Relaxed crystal structures

SrTa2O6 (R32), relaxed in r2SCAN:
{"group": "R32", "cell": {"a": 5.585, "c": 13.672}, "sites": [["Sr", "3a", 0, 0, 0], ["Ta", "6c", 0, 0, 0.25], ["O", "9d", 0.4728, 0, 0], ["O", "9e", 0.5195, 0, 0.5]]}

Pb4Ta2O9 (P3), relaxed in r2SCAN:
{"group": "P3", "cell": {"a": 5.917, "c": 7.7}, "sites": [["Pb", "1a", 0, 0, 0.03], ["Pb", "1a", 0, 0, 0.5694], ["Pb", "1b", "1/3", "2/3", 0.9346], ["Pb", "1c", "2/3", "1/3", 0.2256], ["Ta", "1b", "1/3", "2/3", 0.3552], ["Ta", "1c", "2/3", "1/3", 0.6583], ["O", "3d", 0.4681, 0.0071, 0.4738], ["O", "3d", 0.1169, 0.7308, 0.1764], ["O", "3d", 0.7849, 0.1318, 0.7724]]}
